Relaxed structures from a DFT study of C on Ge's site at the intrinsic stacking fault on (111) in Ge (Fd-3m)

They can include metastable forms, forms that only their symmetry keeps from distorting, and reference structures, such as a clean host or a free molecule. Many lattices were held, and may come from another functional. Learned potentials proposed many of the starting structures, and made any amorphous part.

A periodic cell with the fault and a point defect at one site (1 C and 191 Ge atoms), relaxed in r2SCAN:
192
Lattice="12.0491 -6.9566 0 0 13.9131 0 0 0 26.2725" pbc="T T T"
Ge 10.041 -3.48 2.449
Ge 4.014 -0.002 2.449
Ge 8.031 -0.001 2.438
Ge 2.005 3.477 2.449
Ge 10.04 3.479 2.449
Ge 4.015 6.956 2.438
Ge 8.033 6.955 2.449
Ge 12.048 6.956 2.443
Ge 2.007 10.436 2.449
Ge 12.048 0.013 2.455
Ge 6.012 3.471 2.456
Ge 6.035 10.427 2.456
Ge 8.046 -4.646 3.292
Ge 2.004 -1.158 3.271
Ge 6.026 -1.162 3.262
Ge 10.04 -1.157 3.262
Ge -0.001 2.315 3.271
Ge 4.002 2.31 3.291
Ge 8.029 2.317 3.262
Ge 2.007 5.799 3.262
Ge 6.021 5.795 3.262
Ge 10.043 5.798 3.272
Ge -0.001 9.291 3.292
Ge 4.018 9.274 3.262
Ge 2.004 -1.158 5.737
Ge 6.028 -1.164 5.722
Ge 10.042 -1.156 5.722
Ge 0 2.313 5.737
Ge 8.028 2.316 5.722
Ge 2.007 5.801 5.722
Ge 6.021 5.793 5.722
Ge 10.044 5.798 5.737
Ge 4.021 9.273 5.722
Ge 8.057 -4.653 5.764
Ge 3.992 2.304 5.764
Ge 0 9.303 5.764
Ge 4.019 -2.321 6.536
Ge 8.039 -2.32 6.546
Ge 6.022 1.154 6.546
Ge 10.039 1.163 6.546
Ge 0 4.639 6.536
Ge 4.011 4.637 6.546
Ge 8.031 4.636 6.536
Ge 2.011 8.12 6.546
Ge 6.028 8.111 6.546
Ge 10.075 -5.817 6.607
Ge 1.975 1.139 6.607
Ge 0 11.633 6.608
Ge 4.018 -2.32 8.99
Ge 8.036 -2.318 9.002
Ge 6.026 1.155 9.002
Ge 10.039 1.16 9.002
Ge 0 4.637 8.99
Ge 4.014 4.639 9.002
Ge 8.032 4.636 8.99
Ge 2.012 8.117 9.002
Ge 6.025 8.112 9.002
Ge 10.083 -5.823 9.094
Ge 1.967 1.134 9.093
Ge 0 11.642 9.094
Ge 6.028 -3.48 9.812
Ge 10.047 -3.476 9.821
Ge 4.018 -0.007 9.82
Ge 8.035 0 9.825
Ge 2.004 3.481 9.82
Ge 6.024 3.476 9.811
Ge 10.037 3.481 9.82
Ge 8.034 6.95 9.82
Ge 0.002 6.958 9.811
Ge 4.018 6.956 9.825
Ge 2.014 10.438 9.821
Ge 0.002 0 10.18
Ge 10.112 -3.555 12.288
Ge 6.045 -3.488 12.284
C 0.003 0.001 12.31
Ge 3.918 -0.021 12.287
Ge 8.036 0 12.3
Ge 1.942 3.401 12.287
Ge 6.01 3.468 12.284
Ge 10.076 3.577 12.288
Ge 8.137 6.936 12.288
Ge 0.003 6.976 12.284
Ge 4.019 6.956 12.3
Ge 1.978 10.533 12.288
Ge 10.33 -5.964 13.009
Ge 1.721 0.992 13.008
Ge 0.002 11.927 13.009
Ge 8.079 -2.366 13.113
Ge 4.034 -2.329 13.113
Ge 5.962 1.144 13.113
Ge 10.062 1.222 13.112
Ge 3.973 4.589 13.113
Ge 8.017 4.627 13.113
Ge 0.001 4.656 13.113
Ge 6.09 8.1 13.112
Ge 1.991 8.178 13.113
Ge 10.104 -5.832 15.522
Ge 1.949 1.124 15.521
Ge 0.002 11.665 15.522
Ge 4.026 -2.323 15.584
Ge 8.045 -2.328 15.586
Ge 6.013 1.156 15.585
Ge 10.047 1.174 15.585
Ge 0.002 4.647 15.584
Ge 4.008 4.628 15.586
Ge 8.027 4.634 15.584
Ge 2.007 8.13 15.586
Ge 6.04 8.112 15.585
Ge 6.034 -3.481 16.409
Ge 10.055 -3.504 16.377
Ge 3.99 0.004 16.376
Ge 8.036 0.001 16.397
Ge 1.999 3.452 16.376
Ge 6.021 3.475 16.409
Ge 10.061 3.503 16.377
Ge 0.003 6.964 16.409
Ge 4.019 6.957 16.397
Ge 8.065 6.96 16.377
Ge 1.994 10.459 16.377
Ge 0.003 0.001 16.481
Ge 10.044 -3.494 18.847
Ge 4.002 0.005 18.846
Ge 2.006 3.463 18.846
Ge 10.053 3.488 18.846
Ge 8.048 6.961 18.846
Ge 1.997 10.445 18.846
Ge 6.026 -3.479 18.865
Ge 0.001 0 18.922
Ge 8.033 0 18.858
Ge 6.024 3.478 18.865
Ge 0 6.957 18.865
Ge 4.017 6.956 18.858
Ge 8.036 -4.639 19.682
Ge 2.015 -1.162 19.702
Ge 6.017 -1.154 19.672
Ge 10.042 -1.169 19.672
Ge 0.001 2.326 19.702
Ge 4.015 2.318 19.682
Ge 8.042 2.324 19.672
Ge 2.009 5.788 19.672
Ge 6.034 5.802 19.672
Ge 10.036 5.794 19.702
Ge 0.001 9.278 19.682
Ge 4.009 9.28 19.672
Ge 8.033 -4.639 22.145
Ge 6.02 -1.158 22.139
Ge 10.04 -1.164 22.14
Ge 4.014 2.318 22.145
Ge 8.035 2.321 22.139
Ge 2.007 5.793 22.139
Ge 6.027 5.799 22.14
Ge -0.001 9.276 22.145
Ge 4.012 9.277 22.14
Ge 2.013 -1.163 22.161
Ge -0.001 2.324 22.161
Ge 10.035 5.794 22.161
Ge 10.04 -5.796 22.974
Ge 4.021 -2.322 22.979
Ge 8.031 -2.318 22.964
Ge 2.009 1.16 22.974
Ge 6.026 1.161 22.963
Ge 10.041 1.157 22.963
Ge 0 4.643 22.979
Ge 4.018 4.638 22.963
Ge 8.028 4.635 22.979
Ge 2.007 8.114 22.963
Ge 6.023 8.117 22.964
Ge 0 11.593 22.974
Ge 8.032 -2.32 25.429
Ge 12.048 -2.314 25.443
Ge 2.007 1.159 25.435
Ge 6.023 1.159 25.428
Ge 10.039 1.159 25.428
Ge 4.014 4.637 25.428
Ge 8.026 4.634 25.443
Ge 12.047 4.636 25.435
Ge 2.007 8.116 25.428
Ge 6.023 8.115 25.429
Ge 10.039 8.116 25.435
Ge 4.02 11.591 25.443
Ge 8.032 0 26.249
Ge 4.015 6.956 26.249
Ge 6.031 -3.483 26.262
Ge 10.039 -3.478 26.258
Ge -0.001 0 26.254
Ge 4.016 0 26.257
Ge 2.008 3.478 26.258
Ge 6.016 3.474 26.262
Ge 10.04 3.477 26.257
Ge -0.001 6.965 26.262
Ge 8.031 6.957 26.258
Ge 2.007 10.434 26.257

A periodic cell with the fault and a point defect at one site (1 C and 191 Ge atoms), relaxed in r2SCAN:
192
Lattice="12.0491 -6.9566 0 0 13.9131 0 0 0 26.2725" pbc="T T T"
Ge 6.033 -3.483 -0.002
Ge 6.016 3.474 -0.002
Ge 0 6.967 -0.002
Ge 10.042 -3.476 2.449
Ge 0 0.001 2.439
Ge 4.018 0 2.45
Ge 8.033 0.001 2.445
Ge 2.008 3.481 2.45
Ge 10.04 3.478 2.45
Ge 4.017 6.957 2.445
Ge 8.032 6.956 2.45
Ge 2.01 10.435 2.45
Ge 6.042 -3.487 2.467
Ge 6.008 3.469 2.467
Ge 0 6.977 2.467
Ge 8.056 -4.65 3.305
Ge 2.009 -1.158 3.26
Ge 6.029 -1.162 3.269
Ge 10.043 -1.154 3.269
Ge 0.001 2.32 3.259
Ge 3.995 2.307 3.305
Ge 8.029 2.318 3.269
Ge 2.008 5.803 3.269
Ge 6.022 5.795 3.269
Ge 10.042 5.798 3.259
Ge 0.001 9.302 3.305
Ge 4.022 9.275 3.269
Ge 2.005 -1.156 5.718
Ge 6.029 -1.165 5.729
Ge 10.046 -1.153 5.729
Ge 0.001 2.314 5.718
Ge 8.027 2.319 5.73
Ge 2.006 5.803 5.729
Ge 6.023 5.792 5.73
Ge 10.046 5.8 5.718
Ge 4.024 9.276 5.73
Ge 8.072 -4.659 5.784
Ge 3.979 2.297 5.785
Ge 0.001 9.32 5.784
Ge 4.015 -2.316 6.54
Ge 0.002 4.635 6.54
Ge 8.037 4.64 6.54
Ge 10.102 -5.831 6.616
Ge 8.044 -2.323 6.55
Ge 1.951 1.126 6.617
Ge 6.018 1.154 6.551
Ge 10.043 1.17 6.55
Ge 4.009 4.634 6.551
Ge 2.011 8.127 6.55
Ge 6.035 8.111 6.55
Ge 0.002 11.664 6.616
Ge 8.078 -2.361 9.003
Ge 4.029 -2.327 8.996
Ge 5.967 1.14 9.003
Ge 10.055 1.219 9.004
Ge 3.972 4.595 9.004
Ge 8.021 4.63 8.996
Ge 0 4.651 8.995
Ge 6.084 8.097 9.004
Ge 1.996 8.175 9.003
Ge 10.326 -5.963 9.108
Ge 1.723 0.994 9.11
Ge 0 11.923 9.108
Ge 10.108 -3.555 9.822
Ge 6.041 -3.487 9.818
C 0.001 0 9.807
Ge 3.918 -0.019 9.822
Ge 8.034 0 9.821
Ge 1.943 3.401 9.822
Ge 6.01 3.469 9.818
Ge 10.076 3.574 9.822
Ge 8.133 6.937 9.822
Ge 0.002 6.974 9.818
Ge 4.018 6.956 9.821
Ge 1.976 10.53 9.822
Ge 0.002 0 11.943
Ge 6.026 -3.479 12.291
Ge 10.047 -3.475 12.289
Ge 4.02 -0.006 12.289
Ge 8.035 0 12.294
Ge 2.005 3.482 12.289
Ge 6.026 3.478 12.292
Ge 10.037 3.48 12.289
Ge 0.002 6.956 12.291
Ge 4.018 6.956 12.294
Ge 8.033 6.95 12.289
Ge 2.015 10.436 12.289
Ge 10.081 -5.821 13.021
Ge 1.97 1.136 13.021
Ge 0 11.639 13.021
Ge 4.018 -2.321 13.121
Ge 8.033 -2.321 13.114
Ge 6.024 1.159 13.114
Ge 10.042 1.159 13.114
Ge 0 4.638 13.121
Ge 4.017 4.636 13.114
Ge 8.032 4.636 13.121
Ge 2.008 8.116 13.114
Ge 6.026 8.116 13.114
Ge 10.072 -5.816 15.528
Ge 1.978 1.141 15.528
Ge 0 11.629 15.528
Ge 4.021 -2.322 15.592
Ge 8.037 -2.322 15.589
Ge 6.021 1.156 15.589
Ge 10.042 1.163 15.589
Ge 0 4.642 15.592
Ge 4.013 4.635 15.589
Ge 8.029 4.634 15.592
Ge 2.009 8.12 15.589
Ge 6.029 8.113 15.589
Ge 6.029 -3.481 16.414
Ge 10.047 -3.496 16.388
Ge 0.001 0 16.417
Ge 4 0.005 16.388
Ge 8.034 -0.001 16.412
Ge 2.005 3.46 16.388
Ge 6.022 3.476 16.414
Ge 10.055 3.491 16.388
Ge 0.001 6.961 16.414
Ge 4.017 6.956 16.412
Ge 8.051 6.961 16.388
Ge 1.996 10.447 16.388
Ge 10.04 -3.49 18.854
Ge 4.006 0.004 18.854
Ge 8.032 -0.001 18.87
Ge 2.007 3.467 18.854
Ge 6.024 3.477 18.871
Ge 10.049 3.482 18.854
Ge -0.001 6.956 18.871
Ge 4.015 6.956 18.871
Ge 8.041 6.961 18.854
Ge 1.998 10.439 18.854
Ge 6.024 10.434 18.871
Ge -0.001 13.912 18.878
Ge 8.033 -4.639 19.689
Ge 2.009 -1.161 19.691
Ge 6.017 -1.157 19.682
Ge 10.041 -1.168 19.682
Ge 0 2.32 19.691
Ge 4.015 2.318 19.689
Ge 8.039 2.322 19.682
Ge 2.007 5.789 19.682
Ge 6.031 5.8 19.682
Ge 10.039 5.796 19.691
Ge -0.001 9.276 19.689
Ge 4.009 9.279 19.682
Ge 6.019 -1.158 22.148
Ge 10.04 -1.164 22.147
Ge 8.035 2.321 22.148
Ge 2.007 5.792 22.148
Ge 6.027 5.799 22.148
Ge 4.012 9.277 22.148
Ge 8.032 -4.638 22.15
Ge 2.009 -1.161 22.155
Ge -0.001 2.321 22.155
Ge 4.015 2.318 22.151
Ge 12.048 2.318 22.15
Ge 10.038 5.795 22.155
Ge 10.04 -5.797 22.974
Ge 4.018 -2.32 22.981
Ge 8.029 -2.318 22.97
Ge 2.008 1.16 22.974
Ge 6.026 1.161 22.97
Ge 10.041 1.157 22.97
Ge -0.001 4.64 22.981
Ge 4.018 4.638 22.97
Ge 8.03 4.636 22.981
Ge 2.007 8.113 22.97
Ge 6.022 8.118 22.97
Ge -0.001 11.593 22.974
Ge 10.039 -5.796 25.435
Ge 4.021 -2.321 25.447
Ge 8.031 -2.318 25.434
Ge 2.009 1.16 25.436
Ge 6.025 1.16 25.434
Ge 10.04 1.159 25.434
Ge 0 4.644 25.447
Ge 4.017 4.638 25.434
Ge 8.027 4.635 25.448
Ge 2.008 8.115 25.434
Ge 6.023 8.117 25.434
Ge -0.001 11.593 25.436
Ge 10.039 -3.477 26.259
Ge 0 0.001 26.252
Ge 4.018 0.002 26.259
Ge 8.033 0.001 26.256
Ge 2.011 3.48 26.259
Ge 10.041 3.476 26.259
Ge 4.016 6.957 26.256
Ge 8.031 6.959 26.259
Ge 2.008 10.433 26.259

A periodic cell with the fault and a point defect at one site (1 C and 191 Ge atoms), relaxed in r2SCAN:
192
Lattice="12.0491 -6.9566 0 0 13.9131 0 0 0 26.2725" pbc="T T T"
Ge 10.055 -3.486 0.014
Ge 6.012 3.471 0.015
Ge 2.009 10.45 0.013
Ge 6.027 -3.478 2.445
Ge 8.034 -0.003 2.446
Ge 10.038 3.478 2.446
Ge 0.002 6.959 2.445
Ge 4.014 6.959 2.446
Ge 8.032 6.954 2.446
Ge 10.065 -3.492 2.486
Ge 0.004 0.002 2.455
Ge 4.012 0.003 2.455
Ge 2.009 3.473 2.456
Ge 6.002 3.465 2.487
Ge 2.008 10.462 2.486
Ge 8.035 -4.64 3.268
Ge 6.023 -1.158 3.265
Ge 10.045 -1.159 3.268
Ge 2.009 -1.119 3.326
Ge 0.035 2.299 3.326
Ge 3.983 2.3 3.326
Ge 8.032 2.316 3.269
Ge 2.009 5.795 3.265
Ge 6.022 5.798 3.269
Ge 10.043 5.798 3.265
Ge -0.001 9.278 3.268
Ge 4.018 9.278 3.268
Ge 8.03 -4.636 5.726
Ge 6.017 -1.155 5.723
Ge 10.039 -1.157 5.726
Ge 8.037 2.32 5.726
Ge 2.008 5.788 5.723
Ge 6.027 5.8 5.726
Ge 10.049 5.802 5.723
Ge 0 9.273 5.726
Ge 4.017 9.272 5.726
Ge 2.008 -1.107 5.814
Ge 0.046 2.293 5.814
Ge 3.972 2.293 5.814
Ge 10.043 -5.79 6.541
Ge 8.026 -2.314 6.533
Ge 12.045 -2.322 6.541
Ge 6.025 1.166 6.541
Ge 10.042 1.16 6.546
Ge 4.023 4.634 6.541
Ge 8.04 4.642 6.534
Ge 2.009 8.108 6.533
Ge 6.025 8.117 6.546
Ge 0.007 11.592 6.541
Ge 4.011 11.592 6.541
Ge 2.009 1.16 6.893
Ge 10.138 -5.784 8.988
Ge 8.017 -2.311 8.987
Ge 3.957 -2.241 8.988
C 2.007 1.159 9
Ge 5.926 1.172 8.988
Ge 10.04 1.159 9.002
Ge 0.038 4.547 8.989
Ge 3.978 4.546 8.989
Ge 8.048 4.647 8.987
Ge 2.007 8.099 8.987
Ge 6.024 8.115 9.002
Ge 0.06 11.672 8.988
Ge 0.284 0.164 9.704
Ge 3.732 0.165 9.704
Ge 2.009 3.15 9.704
Ge 10.03 -3.471 9.803
Ge 5.984 -3.434 9.812
Ge 7.973 0.013 9.812
Ge 6.037 3.485 9.803
Ge 10.082 3.523 9.813
Ge 0.018 6.9 9.813
Ge 3.998 6.899 9.812
Ge 8.092 6.97 9.812
Ge 2.009 10.422 9.803
Ge 0.062 0.036 12.219
Ge 3.956 0.036 12.218
Ge 2.009 3.408 12.219
Ge 6.017 -3.468 12.284
Ge 10.036 -3.474 12.277
Ge 8.021 0.003 12.284
Ge 6.031 3.482 12.277
Ge 10.05 3.488 12.284
Ge 0.005 6.945 12.284
Ge 4.013 6.945 12.284
Ge 8.046 6.96 12.284
Ge 2.009 10.429 12.277
Ge 10.069 -5.802 13.076
Ge 4.005 -2.292 13.076
Ge 8.029 -2.317 13.11
Ge 5.995 1.155 13.076
Ge 10.04 1.159 13.101
Ge 0.018 4.615 13.076
Ge 3.998 4.615 13.076
Ge 8.036 4.64 13.11
Ge 2.008 8.112 13.11
Ge 6.024 8.116 13.101
Ge 0.01 11.621 13.076
Ge 2.008 1.159 13.182
Ge 10.054 -5.801 15.565
Ge 4.014 -2.305 15.565
Ge 8.035 -2.319 15.585
Ge 2.008 1.16 15.641
Ge 6.012 1.155 15.564
Ge 10.041 1.16 15.581
Ge 0.01 4.629 15.565
Ge 4.006 4.629 15.565
Ge 8.032 4.637 15.585
Ge 2.009 8.118 15.585
Ge 6.025 8.116 15.581
Ge 0.003 11.608 15.565
Ge 6.02 -3.473 16.399
Ge 10.048 -3.481 16.396
Ge 4.023 -0.002 16.427
Ge 8.027 0.004 16.4
Ge 2.009 3.485 16.427
Ge 6.019 3.475 16.395
Ge 10.048 3.483 16.4
Ge 0.002 6.95 16.399
Ge 4.017 6.95 16.4
Ge 8.04 6.96 16.4
Ge 12.045 6.955 16.428
Ge 2.009 10.443 16.396
Ge 6.021 -3.477 18.863
Ge 10.043 -3.479 18.86
Ge 4.021 -0.003 18.884
Ge 8.03 0.002 18.864
Ge 2.008 3.484 18.884
Ge 6.022 3.477 18.859
Ge 10.044 3.48 18.864
Ge 0 6.953 18.863
Ge 4.016 6.953 18.864
Ge 8.036 6.958 18.864
Ge 12.044 6.954 18.885
Ge 2.008 10.437 18.86
Ge 8.033 -4.636 19.684
Ge 12.048 -4.636 19.694
Ge 6.03 -1.162 19.7
Ge 10.04 -1.16 19.684
Ge 4.018 2.32 19.694
Ge 8.033 2.321 19.684
Ge 2.009 5.803 19.701
Ge 6.026 5.796 19.684
Ge 10.036 5.795 19.701
Ge 0.002 9.275 19.684
Ge 4.015 9.275 19.684
Ge 2.009 12.752 19.694
Ge 8.033 -4.637 22.15
Ge 10.041 -1.161 22.15
Ge 8.031 2.319 22.15
Ge 6.024 5.796 22.15
Ge 0.001 9.276 22.15
Ge 4.015 9.276 22.15
Ge 12.048 -4.637 22.156
Ge 6.029 -1.163 22.165
Ge 4.017 2.319 22.156
Ge 2.008 5.803 22.165
Ge 10.035 5.794 22.165
Ge 2.008 12.752 22.156
Ge 10.04 -5.796 22.979
Ge 4.016 -2.319 22.979
Ge 8.04 -2.323 22.985
Ge 2.008 1.16 22.974
Ge 6.025 1.16 22.979
Ge 10.041 1.16 22.97
Ge 0 4.638 22.979
Ge 4.017 4.638 22.98
Ge 8.026 4.633 22.986
Ge 2.009 8.125 22.985
Ge 6.025 8.116 22.97
Ge 0.001 11.593 22.979
Ge 10.042 -5.798 25.443
Ge 4.016 -2.318 25.443
Ge 2.008 1.159 25.436
Ge 6.023 1.159 25.443
Ge 10.041 1.159 25.433
Ge 0.001 4.636 25.443
Ge 4.015 4.637 25.443
Ge 6.024 8.116 25.433
Ge 0 11.595 25.443
Ge 8.044 -2.325 25.451
Ge 8.021 4.631 25.452
Ge 2.008 8.129 25.451
Ge 6.027 -3.479 26.258
Ge 0.003 0.002 26.263
Ge 4.014 0.002 26.264
Ge 8.035 -0.001 26.258
Ge 2.009 3.475 26.264
Ge 10.039 3.478 26.258
Ge 0.001 6.959 26.258
Ge 4.017 6.959 26.258
Ge 8.032 6.955 26.258

A periodic cell with the fault and a point defect at one site (1 C and 191 Ge atoms), relaxed in r2SCAN:
192
Lattice="12.0491 -6.9566 0 0 13.9131 0 0 0 26.2725" pbc="T T T"
Ge 0 0.002 0.33
C 12.048 -6.955 2.439
Ge 10.079 -3.567 2.433
Ge 6.011 -3.47 2.438
Ge 3.919 0.013 2.433
Ge 8.032 0.001 2.441
Ge 1.97 3.389 2.433
Ge 6.038 3.487 2.437
Ge 10.099 3.556 2.433
Ge -0.001 6.942 2.438
Ge 4.016 6.957 2.441
Ge 8.129 6.969 2.433
Ge 1.95 10.513 2.433
Ge 1.726 -0.995 3.141
Ge 0.001 1.995 3.142
Ge 10.323 5.961 3.142
Ge 8.026 -4.632 3.25
Ge 4.025 2.325 3.25
Ge 0 9.267 3.25
Ge 10.055 -1.214 3.252
Ge 5.968 -1.142 3.252
Ge 8.074 2.36 3.252
Ge 1.994 5.742 3.252
Ge 6.081 5.814 3.252
Ge 3.975 9.316 3.252
Ge 1.948 -1.125 5.637
Ge 0 2.25 5.637
Ge 10.1 5.831 5.637
Ge 8.036 -4.64 5.709
Ge 6.016 -1.155 5.707
Ge 10.041 -1.169 5.707
Ge 4.013 2.317 5.709
Ge 8.041 2.324 5.707
Ge 2.008 5.788 5.707
Ge 6.033 5.802 5.707
Ge 0 9.28 5.709
Ge 4.008 9.281 5.707
Ge 10.045 -5.799 6.535
Ge 3.978 -2.296 6.472
Ge 8.027 -2.32 6.525
Ge 2.005 1.158 6.535
Ge 6.027 1.166 6.526
Ge 10.046 1.155 6.526
Ge 0 4.594 6.473
Ge 4.023 4.637 6.526
Ge 8.071 4.66 6.473
Ge 2.004 8.112 6.526
Ge 6.023 8.123 6.525
Ge 0 11.6 6.535
Ge 10.041 -5.798 8.992
Ge 3.993 -2.306 8.95
Ge 8.028 -2.319 8.984
Ge 2.007 1.159 8.992
Ge 6.027 1.162 8.984
Ge 10.042 1.155 8.984
Ge -0.001 4.611 8.95
Ge 4.02 4.638 8.984
Ge 8.055 4.65 8.95
Ge 2.006 8.112 8.984
Ge 6.021 8.119 8.984
Ge -0.001 11.594 8.992
Ge 6.008 -3.469 9.789
Ge 10.039 -3.479 9.808
Ge 0 0 9.816
Ge 4.016 0.002 9.808
Ge 8.033 0 9.81
Ge 2.01 3.478 9.808
Ge 6.042 3.488 9.789
Ge 10.042 3.477 9.808
Ge 0 6.937 9.789
Ge 4.016 6.956 9.81
Ge 8.033 6.958 9.808
Ge 2.007 10.434 9.808
Ge 6.018 -3.474 12.275
Ge 10.043 -3.477 12.288
Ge 0.001 0.001 12.293
Ge 4.018 -0.001 12.288
Ge 8.034 0 12.288
Ge 2.008 3.48 12.288
Ge 6.032 3.483 12.275
Ge 10.04 3.479 12.288
Ge 0.001 6.949 12.275
Ge 4.017 6.957 12.289
Ge 8.033 6.956 12.288
Ge 2.011 10.436 12.288
Ge 10.039 -5.797 13.117
Ge 4.016 -2.319 13.123
Ge 8.029 -2.321 13.112
Ge 2.009 1.16 13.117
Ge 6.024 1.163 13.112
Ge 10.044 1.158 13.112
Ge 0 4.637 13.123
Ge 4.019 4.636 13.112
Ge 8.032 4.638 13.123
Ge 2.005 8.114 13.112
Ge 6.024 8.12 13.112
Ge 0 11.593 13.116
Ge 10.041 -5.796 15.596
Ge 4.019 -2.319 15.604
Ge 8.032 -2.319 15.593
Ge 2.009 1.161 15.596
Ge 6.024 1.162 15.593
Ge 10.043 1.161 15.593
Ge 0.001 4.642 15.604
Ge 4.018 4.637 15.593
Ge 8.031 4.638 15.604
Ge 2.007 8.117 15.593
Ge 6.026 8.119 15.593
Ge 0 11.595 15.595
Ge 6.031 -3.48 16.43
Ge 10.041 -3.477 16.423
Ge 0.001 0.002 16.42
Ge 4.018 0.003 16.423
Ge 8.034 0.002 16.416
Ge 2.011 3.479 16.424
Ge 6.021 3.477 16.43
Ge 10.043 3.479 16.423
Ge 0.001 6.964 16.43
Ge 4.018 6.958 16.416
Ge 8.034 6.96 16.423
Ge 2.008 10.436 16.423
Ge 6.034 -3.482 18.894
Ge 10.042 -3.478 18.885
Ge 0 0.001 18.88
Ge 4.014 0.001 18.885
Ge 8.032 0.001 18.876
Ge 2.007 3.478 18.885
Ge 6.015 3.474 18.894
Ge 10.041 3.482 18.885
Ge 0 6.969 18.894
Ge 4.016 6.958 18.877
Ge 8.034 6.958 18.885
Ge 2.007 10.438 18.885
Ge 8.046 -4.643 19.727
Ge 2.005 -1.156 19.707
Ge 6.026 -1.158 19.7
Ge 10.041 -1.157 19.7
Ge 0 2.317 19.707
Ge 4.004 2.313 19.727
Ge 8.032 2.32 19.7
Ge 2.008 5.8 19.7
Ge 6.024 5.798 19.7
Ge 10.044 5.801 19.706
Ge 0 9.292 19.727
Ge 4.017 9.277 19.7
Ge 8.055 -4.65 22.199
Ge 2.004 -1.156 22.171
Ge 6.025 -1.16 22.161
Ge 10.042 -1.156 22.161
Ge 0 2.316 22.171
Ge 3.993 2.307 22.199
Ge 8.03 2.321 22.161
Ge 2.006 5.8 22.161
Ge 6.023 5.796 22.161
Ge 10.044 5.801 22.171
Ge -0.001 9.304 22.199
Ge 4.018 9.277 22.161
Ge 10.075 -5.815 23.04
Ge 4.015 -2.316 22.981
Ge 8.035 -2.317 22.983
Ge 1.975 1.142 23.04
Ge 6.023 1.159 22.983
Ge 10.04 1.164 22.983
Ge 0 4.638 22.981
Ge 4.014 4.639 22.983
Ge 8.034 4.64 22.981
Ge 2.009 8.12 22.983
Ge 6.026 8.116 22.983
Ge 0 11.635 23.04
Ge 4.008 -2.313 25.44
Ge 8.029 -2.316 25.44
Ge 6.027 1.163 25.44
Ge 10.041 1.157 25.439
Ge -0.001 4.631 25.44
Ge 4.019 4.641 25.439
Ge 8.039 4.643 25.44
Ge 2.008 8.114 25.44
Ge 6.022 8.12 25.439
Ge 10.085 -5.821 25.528
Ge 1.964 1.136 25.527
Ge -0.001 11.646 25.527
Ge 6.018 -3.473 26.253
Ge 10.034 -3.48 26.256
Ge 4.017 0.009 26.257
Ge 8.033 0.002 26.258
Ge 2.015 3.477 26.256
Ge 6.031 3.484 26.252
Ge 10.047 3.476 26.256
Ge 0 6.951 26.253
Ge 4.017 6.959 26.258
Ge 8.033 6.965 26.256
Ge 2.002 10.433 26.257
